Computed properties of Cd3InGa2Sb3S3 (Cm)

Cd3InGa2Sb3S3 was derived from CdGaSbS (R3m; itself a constructed crystal) by replacing 33.3% of the Ga by In in an ordered pattern.

The geometry is from r2SCAN (our DFT code, 500 eV cutoff) under symmetry constraints. Values from the hybrid HSE06 (VASP) and PBEsol (our DFT code) follow a separate relaxation.

Computing times, on virtual CPUs of a shared Intel Xeon server
Method | k-points | One run
r2SCAN (our DFT code) | 4×4×4 | 4 min on 1 CPU
PBEsol (our DFT code) | 4×4×4 | 2.5 min on 1 CPU
r2SCAN+D3(BJ) (VASP) | 4×4×4 | not given
HISS+SOC (our DFT code) | 2×2×2 | 4.1 min on 8 CPUs
HSE06 (VASP) | 2×2×2 | not given
One run is the wall time to compute the 12-atom cell from scratch, at fixed geometry with those k-points, plus any analysis of its bands, orbitals and charges, which differs between methods. Semilocal runs correct the energies, forces and stresses of HISS+SOC (our DFT code) and HSE06 (VASP) for a coarse k-mesh, and a single run's time leaves them out.

Spin-orbit coupling is left out of the properties listed below, though the crystal holds Sb. The formation energy's elemental references include the S8 molecule. The HSE06 k-mesh is coarse, which can put its gap about 0.1 eV off.

The crystal is monoclinic (Cm). Its primitive cell in POSCAR format:
Cd3InGa2Sb3S3
1.0
2.158 -1.2459 -6.9699
-0.0014 -7.4868 0.0015
-6.4817 3.7422 -0.0031
S In Ga Cd Sb
3 1 2 3 3
Direct
0.1095 0.3333 0.0396
0.1296 0.6641 0.7078
0.1296 0.0026 0.377
0.4727 0.3333 0.1574
0.4654 0.6656 0.8206
0.4654 0.0011 0.4884
0.0008 0.995 0.9978
0.002 0.3333 0.6685
0.0008 0.6717 0.3362
0.5998 0.6849 0.2003
0.5998 0.9818 0.8487
0.6017 0.3333 0.55

At 0 K, r2SCAN finds no imaginary vibration at the zone centre.

Property | Method and value
Band gap (eV) | r2SCAN gives 0.33, HSE06 gives 0.68, PBEsol gives 0.00
Formation energy (eV/atom) | r2SCAN gives −0.500, HSE06 gives −0.467, PBEsol gives −0.346
Volume per atom (Å³) | r2SCAN gives 28.19, HSE06 gives 28.29, PBEsol gives 27.62
Bulk modulus (GPa) | PBEsol gives 52
Harmonic-mean electron mass (m_e) | r2SCAN gives 0.076, HSE06 gives 0.103

In r2SCAN the valence edge is mainly Sb p.